Relaxed point defects in Cs2Pb2Te3 (C2/c)

Each is one defect in a periodic cell, named by the atoms that it adds and removes. Nearby atoms may have rearranged, and its site needn't be the most stable one. Unless it was free, the lattice is the bulk crystal's, which may come from another functional.

Te in place of one Pb atom (Cs16Pb15Te25, charge +1, atomic moments summing to 0.6 μB), loosely relaxed in r2SCAN+rVV10:
56
Lattice="2.3155 -10.2883 -8.0469 2.3155 10.2883 -8.0469 14.4249 0 -0.0088" pbc="T T T"
Te 6.826 -1.368 -14.768
Te 11.344 0.011 -14.008
Te 15.7 -1.436 -13.312
Te 8.188 3.627 -13.209
Pb 15.567 -4.382 -12.548
Cs 9.599 -3.087 -12.52
Cs 16.814 2.041 -12.474
Pb 8.243 0.669 -12.436
Te 5.496 4.278 -11.798
Cs 4.644 -2.087 -11.729
Cs 11.784 3.103 -11.712
Pb 13.094 -0.82 -11.539
Te 12.935 6.589 -10.814
Te 12.949 -3.831 -10.733
Te 5.823 1.289 -10.499
Te 17.308 -5.068 -10.059
Te 3.082 5.096 -10.088
Te 10.168 0.052 -10.025
Te 7.326 -3.69 -9.48
Te 14.487 1.42 -9.422
Te 7.391 6.746 -9.08
Pb 14.279 -5.895 -8.558
Pb 7.177 -0.795 -8.534
Cs 8.366 3.198 -8.489
Pb 14.265 4.315 -8.524
Cs 15.592 8.242 -8.461
Cs 8.257 -7.19 -8.36
Cs 15.584 -2.02 -8.43
Pb 7.185 9.636 -8.398
Cs 3.49 -8.201 -7.82
Pb 4.803 -4.368 -7.691
Cs 10.7 -3.074 -7.718
Cs 10.799 7.287 -7.685
Pb 11.845 -9.491 -7.564
Pb 11.892 0.741 -7.578
Cs 3.428 2.017 -7.618
Pb 4.786 5.971 -7.54
Te 11.732 -6.56 -6.763
Te 4.595 -1.484 -6.816
Te 11.753 3.711 -6.845
Te 1.852 -5.111 -6.093
Te 8.949 -0.078 -6.056
Te 16.112 5.079 -6.126
Te 6.126 3.702 -5.363
Te 13.402 -1.523 -5.246
Pb 5.987 0.781 -4.505
Pb 13.173 -4.418 -4.45
Cs 14.374 2.05 -4.439
Cs 7.101 -3.097 -4.262
Cs 9.516 3.061 -3.778
Pb 3.523 4.386 -3.655
Cs 2.48 -2.12 -3.634
Pb 10.738 -0.763 -3.594
Te 3.378 1.472 -2.843
Te 7.773 0.111 -2.012
Te 12.133 1.517 -1.372

Cs in place of one Te atom (Cs17Pb16Te23, charge +1), relaxed in r2SCAN+rVV10:
56
Lattice="2.3155 -10.2883 -8.0469 2.3155 10.2883 -8.0469 14.4249 0 -0.0088" pbc="T T T"
Te 11.238 0.113 -14.095
Te 15.617 -1.492 -13.203
Cs 9.566 -3.038 -12.626
Pb 8.285 0.758 -12.6
Pb 15.539 -4.489 -12.371
Cs 16.707 2.004 -12.368
Cs 4.719 -2.171 -11.86
Cs 11.757 3.162 -11.79
Pb 12.994 -0.672 -11.638
Pb 5.949 4.284 -11.199
Te 12.91 -3.686 -10.834
Te 5.687 1.291 -10.722
Te 12.718 6.669 -10.564
Te 17.257 5.192 -10.277
Te 10.019 0.08 -10.066
Te 2.969 -5.09 -9.827
Te 7.458 -3.603 -9.524
Te 14.389 1.543 -9.385
Te 7.273 6.544 -9.328
Pb 14.29 -6.026 -9.015
Cs 15.68 -1.808 -8.866
Pb 7.193 -0.695 -8.536
Pb 7.21 9.584 -8.525
Pb 14.251 4.385 -8.422
Cs 8.471 -7.116 -8.34
Cs 8.402 3.072 -8.345
Cs 15.461 8.095 -8.236
Cs 10.785 -3.053 -7.778
Cs 3.487 -8.291 -7.748
Pb 5.152 -4.293 -7.735
Cs 3.449 2.002 -7.7
Pb 4.63 5.823 -7.702
Pb 11.852 0.778 -7.576
Pb 11.928 -9.506 -7.516
Cs 10.604 7.235 -7.468
Te 4.559 8.797 -6.931
Te 11.943 -6.55 -6.776
Te 11.756 3.707 -6.679
Te 4.404 -1.56 -6.637
Cs 16.115 -4.554 -6.063
Te 8.938 -0.079 -6.037
Te 1.739 4.969 -6.014
Te 13.451 -1.593 -5.418
Te 6.129 3.713 -5.381
Te 5.975 -6.584 -5.33
Pb 6.034 0.767 -4.496
Cs 14.451 1.977 -4.369
Pb 12.716 -4.317 -4.297
Cs 7.1 -3.062 -4.313
Cs 9.482 3.069 -3.715
Pb 3.647 4.378 -3.616
Pb 10.677 -0.715 -3.516
Cs 2.188 -1.814 -3.207
Te 3.514 1.522 -2.656
Te 7.848 0.049 -2.002
Te 12.205 1.233 -1.339

Cs in place of one Te atom (Cs17Pb16Te23, charge +3), relaxed in r2SCAN+rVV10:
56
Lattice="2.3155 -10.2883 -8.0469 2.3155 10.2883 -8.0469 14.4249 0 -0.0088" pbc="T T T"
Te 11.251 0.031 -14.086
Te 15.634 -1.416 -13.191
Cs 9.511 -3.105 -12.613
Pb 15.631 -4.411 -12.506
Pb 8.286 0.739 -12.547
Cs 16.774 2.031 -12.292
Cs 4.736 -2.016 -11.788
Cs 11.715 3.18 -11.763
Pb 12.933 -0.802 -11.589
Pb 6.042 4.435 -11.364
Te 12.847 -3.899 -10.879
Te 5.815 1.566 -10.585
Te 12.725 6.663 -10.539
Te 17.3 5.241 -10.242
Te 10.03 0.031 -10.05
Te 2.86 -5.065 -9.863
Te 7.436 -3.653 -9.51
Te 14.318 1.547 -9.504
Te 7.32 6.353 -9.316
Pb 14.155 -5.904 -8.877
Cs 15.623 -1.781 -8.913
Pb 7.259 9.471 -8.555
Pb 7.194 -0.748 -8.526
Pb 14.259 4.406 -8.445
Cs 8.548 -7.106 -8.344
Cs 15.472 8.25 -8.304
Cs 8.469 3.033 -8.226
Cs 3.435 -8.263 -7.773
Pb 5.09 -4.338 -7.796
Cs 10.781 -3.117 -7.754
Cs 3.361 1.997 -7.697
Pb 11.957 -9.555 -7.576
Pb 11.912 0.727 -7.58
Pb 4.577 5.869 -7.634
Cs 10.626 7.158 -7.453
Te 4.569 8.849 -6.947
Te 11.957 -6.624 -6.691
Te 4.386 -1.591 -6.702
Te 11.866 3.65 -6.637
Cs 16.08 -4.371 -6.06
Te 8.916 -0.172 -6.049
Te 1.744 5.087 -6.007
Te 6.018 -6.634 -5.378
Te 13.442 -1.588 -5.37
Te 6.03 3.645 -5.402
Pb 5.984 0.716 -4.483
Cs 14.563 1.975 -4.38
Cs 7.096 -3.11 -4.343
Pb 12.736 -4.322 -4.228
Cs 9.417 3.012 -3.858
Pb 3.655 4.38 -3.586
Pb 10.652 -0.753 -3.549
Cs 2.231 -1.791 -3.19
Te 3.586 1.519 -2.509
Te 7.856 0.031 -2.013
Te 12.103 1.482 -1.515

Cs in place of one Te atom (Cs17Pb16Te23, charge -1), loosely relaxed in r2SCAN+rVV10:
56
Lattice="2.3155 -10.2883 -8.0469 2.3155 10.2883 -8.0469 14.4249 0 -0.0088" pbc="T T T"
Te 6.892 -1.177 -14.912
Te 11.264 0.107 -14.089
Te 15.627 -1.201 -13.288
Cs 9.507 -3.037 -12.82
Pb 8.184 0.77 -12.648
Cs 16.705 2.125 -12.305
Cs 4.668 -2.2 -11.99
Pb 13.055 -0.621 -11.711
Cs 11.726 3.153 -11.725
Te 12.799 -3.58 -11.074
Te 5.625 1.214 -10.745
Pb 5.527 4.291 -10.689
Te 12.712 6.72 -10.496
Te 17.061 5.275 -10.245
Te 10.066 0.048 -10.023
Te 3.156 -5.007 -9.89
Te 7.505 -3.564 -9.662
Pb 14.687 -5.988 -9.437
Te 14.403 1.53 -9.284
Te 7.412 6.705 -9.056
Cs 15.657 -1.87 -8.901
Pb 7.291 -0.696 -8.639
Cs 8.397 3.068 -8.451
Cs 8.478 -7.135 -8.414
Pb 14.199 4.354 -8.354
Pb 7.158 9.667 -8.425
Cs 15.542 8.09 -8.154
Cs 10.846 -3.154 -7.861
Cs 3.524 -8.181 -7.843
Pb 4.916 5.499 -7.757
Pb 5.278 -4.308 -7.718
Cs 3.464 1.877 -7.655
Pb 12.023 -9.509 -7.49
Pb 11.836 0.669 -7.52
Cs 10.712 7.257 -7.333
Te 11.907 -6.604 -6.682
Te 11.664 3.65 -6.654
Te 4.354 -1.657 -6.573
Cs 1.754 -4.7 -6.036
Te 8.952 -0.168 -6.042
Te 1.738 4.846 -6.043
Te 13.555 -1.65 -5.518
Te 5.979 -6.613 -5.41
Te 6.24 3.639 -5.435
Pb 6.065 0.66 -4.57
Pb 12.635 -4.307 -4.382
Cs 14.429 1.888 -4.425
Pb 12.976 5.506 -4.327
Cs 7.052 -3.161 -4.227
Pb 3.705 4.352 -3.742
Cs 9.507 3.067 -3.626
Pb 10.612 -0.695 -3.45
Cs 2.239 -1.874 -3.178
Te 3.497 1.527 -2.811
Te 7.834 0.038 -2.064
Te 12.276 1.224 -1.324

Cs in place of one Te atom (Cs17Pb16Te23, charge +2, atomic moments summing to 0.3 μB), relaxed in r2SCAN+rVV10:
56
Lattice="2.3155 -10.2883 -8.0469 2.3155 10.2883 -8.0469 14.4249 0 -0.0088" pbc="T T T"
Te 11.074 0.014 -14.207
Te 15.639 -1.431 -13.208
Cs 9.47 -3.083 -12.596
Pb 8.294 0.744 -12.562
Pb 15.527 -4.404 -12.354
Cs 16.774 2.07 -12.413
Cs 4.777 -1.952 -11.827
Cs 11.802 3.124 -11.751
Pb 12.929 -0.673 -11.742
Pb 6.039 4.483 -11.502
Te 12.869 -3.582 -10.875
Te 5.783 1.643 -10.61
Te 12.752 6.691 -10.569
Te 17.256 5.23 -10.271
Te 10 0.069 -10.065
Te 2.92 -5.017 -9.82
Te 7.415 -3.59 -9.504
Te 14.374 1.594 -9.438
Te 7.303 6.253 -9.426
Pb 14.236 -6.181 -8.891
Cs 15.688 -1.716 -8.915
Pb 7.188 9.434 -8.663
Pb 7.192 -0.662 -8.552
Cs 8.457 -7.127 -8.398
Pb 14.3 4.389 -8.376
Cs 8.465 3.039 -8.223
Cs 15.472 8.053 -8.228
Cs 10.739 -3.088 -7.758
Pb 5.121 -4.319 -7.734
Pb 4.538 5.777 -7.665
Pb 11.921 -9.562 -7.567
Cs 3.476 -8.241 -7.607
Pb 11.924 0.745 -7.593
Cs 3.404 1.946 -7.647
Cs 10.611 7.157 -7.51
Te 4.571 8.778 -7.029
Te 11.892 -6.608 -6.791
Te 4.383 -1.6 -6.612
Te 11.869 3.64 -6.571
Cs 16.011 -4.365 -6.138
Te 8.882 -0.085 -6.057
Te 1.796 5.023 -5.958
Te 13.447 -1.569 -5.453
Te 6.155 -6.639 -5.327
Te 6.061 3.642 -5.332
Pb 6.009 0.71 -4.49
Cs 7.176 -3.107 -4.378
Pb 12.723 -4.306 -4.284
Cs 14.506 1.966 -4.306
Cs 9.483 3.115 -3.684
Pb 10.697 -0.713 -3.554
Pb 3.616 4.358 -3.525
Cs 2.141 -1.793 -3.179
Te 3.522 1.481 -2.508
Te 7.881 0.041 -2.034
Te 12.22 1.142 -1.294

Cs in place of one Pb atom (Cs17Pb15Te24, charge -1), relaxed in r2SCAN+rVV10:
56
Lattice="2.3155 -10.2883 -8.0469 2.3155 10.2883 -8.0469 14.4249 0 -0.0088" pbc="T T T"
Te 6.777 -1.423 -14.881
Te 11.352 -0.066 -14.064
Te 15.724 -1.397 -13.24
Pb 15.515 -4.351 -12.538
Cs 9.463 -3.03 -12.515
Pb 8.325 0.757 -12.521
Cs 16.818 2.115 -12.403
Cs 4.68 -2.211 -11.788
Cs 11.929 3.063 -11.737
Pb 13.029 -0.713 -11.584
Cs 5.971 4.496 -11.505
Te 12.846 -3.626 -10.876
Te 12.834 6.594 -10.853
Te 5.822 1.059 -10.604
Te 17.299 -5.111 -10.099
Te 10.138 0.082 -10.031
Te 17.124 5.298 -10.043
Te 7.251 -3.794 -9.4
Te 14.538 1.541 -9.267
Te 7.404 6.748 -9.033
Cs 8.437 -7.231 -8.606
Pb 14.311 -5.901 -8.621
Cs 15.571 -2.006 -8.518
Pb 7.15 -0.851 -8.506
Pb 14.313 4.445 -8.521
Cs 8.326 3.073 -8.367
Cs 15.424 8.213 -8.368
Pb 7.184 9.647 -8.424
Cs 3.519 -8.187 -7.747
Cs 10.69 -3.091 -7.685
Cs 3.528 2.051 -7.668
Pb 11.93 -9.555 -7.608
Pb 4.68 -4.42 -7.608
Pb 4.594 5.951 -7.591
Cs 10.825 7.251 -7.629
Pb 11.875 0.793 -7.543
Te 11.753 -6.653 -6.828
Te 4.536 -1.503 -6.728
Te 11.673 3.712 -6.736
Te 15.941 -5.106 -6.228
Te 16.129 5.051 -6.062
Te 9.017 -0.032 -5.981
Te 6.378 -6.735 -5.57
Te 13.373 -1.444 -5.312
Te 6.166 3.715 -5.277
Pb 13.196 -4.368 -4.557
Pb 6.045 0.759 -4.52
Cs 7.161 -3.119 -4.363
Cs 14.342 2.072 -4.418
Cs 2.311 -2.077 -3.629
Cs 9.569 3.087 -3.588
Pb 3.503 4.327 -3.586
Pb 10.772 -0.757 -3.542
Te 3.363 1.395 -2.852
Te 7.778 0.016 -2.024
Te 12.246 1.405 -1.253

Pb in place of one Te atom (Cs16Pb17Te23, charge -2), relaxed in r2SCAN+rVV10:
56
Lattice="2.3155 -10.2883 -8.0469 2.3155 10.2883 -8.0469 14.4249 0 -0.0088" pbc="T T T"
Te 6.811 -1.526 -14.892
Te 11.263 -0.014 -14.091
Te 15.72 -1.532 -13.293
Te 8.503 3.611 -13.262
Pb 15.509 -4.406 -12.454
Cs 9.505 -3.05 -12.537
Pb 8.314 0.726 -12.494
Cs 16.628 2.015 -12.448
Cs 4.717 -2.152 -11.713
Cs 11.966 3.119 -11.704
Pb 5.749 4.244 -11.69
Pb 13.05 -0.66 -11.649
Te 12.887 -3.537 -10.869
Te 5.63 1.317 -10.848
Te 12.78 6.653 -10.722
Te 2.955 -5.093 -10.057
Te 10.162 0.126 -10.071
Te 17.268 5.195 -10.077
Te 7.435 -3.636 -9.411
Te 7.321 6.748 -9.274
Te 14.546 1.508 -9.218
Cs 8.247 3.121 -8.562
Pb 14.461 -6.044 -8.468
Pb 7.154 -0.792 -8.533
Pb 14.368 4.436 -8.522
Pb 7.167 9.623 -8.493
Cs 8.252 -7.172 -8.435
Cs 15.525 -2.063 -8.447
Cs 15.497 8.129 -8.418
Cs 3.588 -8.269 -7.696
Cs 10.767 -3.077 -7.669
Cs 3.573 2.106 -7.67
Pb 4.702 5.884 -7.674
Pb 11.9 -9.559 -7.64
Pb 11.855 0.784 -7.558
Cs 10.708 7.237 -7.602
Pb 4.428 -4.432 -7.395
Te 11.716 -6.668 -6.878
Te 4.524 -1.442 -6.825
Te 11.667 3.694 -6.816
Pb 16.152 -5.211 -6.056
Te 8.948 -0.057 -6.044
Te 1.742 5.076 -6.037
Te 13.375 -1.447 -5.272
Te 6.237 3.693 -5.268
Pb 13.464 -4.435 -4.691
Pb 6.044 0.781 -4.529
Cs 7.133 -3.079 -4.428
Cs 14.328 2.106 -4.416
Cs 2.376 -2.07 -3.645
Pb 10.754 -0.794 -3.558
Pb 3.539 4.434 -3.562
Cs 9.654 3.117 -3.525
Te 3.354 1.502 -2.873
Te 7.743 0.116 -2.018
Te 12.269 1.309 -1.237

Pb in place of one Te atom (Cs16Pb17Te23, charge -1, atomic moments summing to 0.4 μB), relaxed in r2SCAN+rVV10:
56
Lattice="2.3155 -10.2883 -8.0469 2.3155 10.2883 -8.0469 14.4249 0 -0.0088" pbc="T T T"
Te 11.262 -0.085 -14.096
Te 15.701 -1.578 -13.301
Pb 8.334 0.722 -12.529
Cs 16.658 1.982 -12.463
Pb 15.527 -4.425 -12.4
Cs 9.478 -3.052 -12.45
Pb 5.864 4.225 -11.752
Cs 4.698 -2.175 -11.697
Pb 13.055 -0.709 -11.655
Cs 11.928 3.056 -11.681
Te 5.672 1.306 -10.856
Te 12.891 6.61 -10.861
Te 12.892 -3.568 -10.831
Te 17.285 5.203 -10.241
Te 10.121 0.089 -10.074
Te 2.935 -5.081 -9.886
Te 7.33 -3.677 -9.27
Te 7.321 6.71 -9.313
Te 14.542 1.503 -9.244
Cs 8.289 -7.233 -8.456
Pb 7.164 -0.734 -8.525
Cs 8.257 3.131 -8.521
Pb 14.378 4.404 -8.517
Pb 7.161 9.571 -8.49
Pb 14.343 -6.071 -8.412
Cs 15.537 -2.029 -8.432
Cs 15.517 8.105 -8.425
Cs 3.557 -8.307 -7.68
Cs 10.748 -3.061 -7.667
Cs 3.566 2.142 -7.726
Pb 4.686 5.865 -7.727
Cs 10.735 7.237 -7.688
Pb 11.88 -9.567 -7.608
Pb 11.868 0.805 -7.573
Pb 4.698 -4.319 -7.464
Te 11.672 -6.676 -6.795
Te 4.538 -1.359 -6.797
Te 11.716 3.73 -6.816
Te 4.515 8.714 -6.83
Pb 16.151 -5.171 -6.063
Te 8.948 0.012 -6.045
Te 1.738 5.064 -6.035
Te 6.229 -6.678 -5.3
Te 13.364 -1.358 -5.293
Te 6.186 3.728 -5.268
Pb 13.21 -4.319 -4.624
Pb 6.031 0.802 -4.517
Cs 7.155 -3.06 -4.422
Cs 14.33 2.141 -4.358
Cs 2.363 -2.036 -3.66
Pb 10.743 -0.739 -3.565
Cs 9.64 3.128 -3.565
Pb 3.53 4.402 -3.57
Te 3.358 1.498 -2.849
Te 7.779 0.087 -2.016
Te 12.226 1.288 -1.239

Pb in place of one Cs atom (Cs15Pb17Te24, charge +1), relaxed in r2SCAN+rVV10:
56
Lattice="2.3155 -10.2883 -8.0469 2.3155 10.2883 -8.0469 14.4249 0 -0.0088" pbc="T T T"
Pb 14.087 0.702 -15.51
Te 6.81 -1.226 -14.923
Te 11.364 -0.035 -14.086
Te 15.633 -1.597 -13.342
Pb 15.451 -4.499 -12.564
Pb 8.203 0.803 -12.567
Cs 9.462 -3.058 -12.537
Cs 16.747 1.966 -12.549
Cs 4.649 -2.128 -11.794
Cs 11.842 3.097 -11.692
Pb 13.056 -0.786 -11.595
Pb 5.843 4.325 -11.609
Te 12.845 -3.705 -10.876
Te 5.701 1.383 -10.793
Te 10.106 0.079 -10.064
Te 2.952 -5.166 -9.99
Te 2.952 5.231 -10.046
Te 7.269 -3.701 -9.423
Te 14.546 1.49 -9.292
Te 7.242 6.629 -9.319
Te 14.922 -8.724 -9.139
Cs 8.319 -7.212 -8.461
Cs 15.582 -2.101 -8.485
Pb 7.13 -0.793 -8.548
Pb 14.403 4.425 -8.534
Pb 7.126 9.568 -8.498
Pb 14.314 -5.864 -8.435
Cs 8.29 3.071 -8.386
Cs 15.522 8.269 -8.442
Pb 3.31 -7.754 -8.264
Cs 10.695 7.219 -7.781
Cs 10.658 -3.092 -7.735
Pb 11.941 0.807 -7.681
Cs 3.541 2.114 -7.731
Pb 4.763 -4.342 -7.561
Pb 4.647 6.053 -7.586
Te 11.73 3.75 -6.851
Te 11.745 -6.625 -6.794
Te 4.545 -1.388 -6.775
Te 1.822 -5.327 -6.07
Te 8.865 -0.078 -5.997
Te 16.125 5.081 -6.044
Te 6.07 -6.609 -5.408
Te 13.333 -1.554 -5.42
Te 6.144 3.583 -5.193
Cs 14.378 1.994 -4.581
Pb 13.212 -4.425 -4.478
Pb 6.143 0.668 -4.502
Cs 7.131 -3.115 -4.352
Cs 2.327 -2.019 -3.697
Pb 10.773 -0.763 -3.629
Cs 9.679 3.044 -3.633
Pb 3.505 4.325 -3.551
Te 10.598 -3.647 -2.86
Te 3.12 1.508 -2.439
Te 7.9 0.087 -1.989
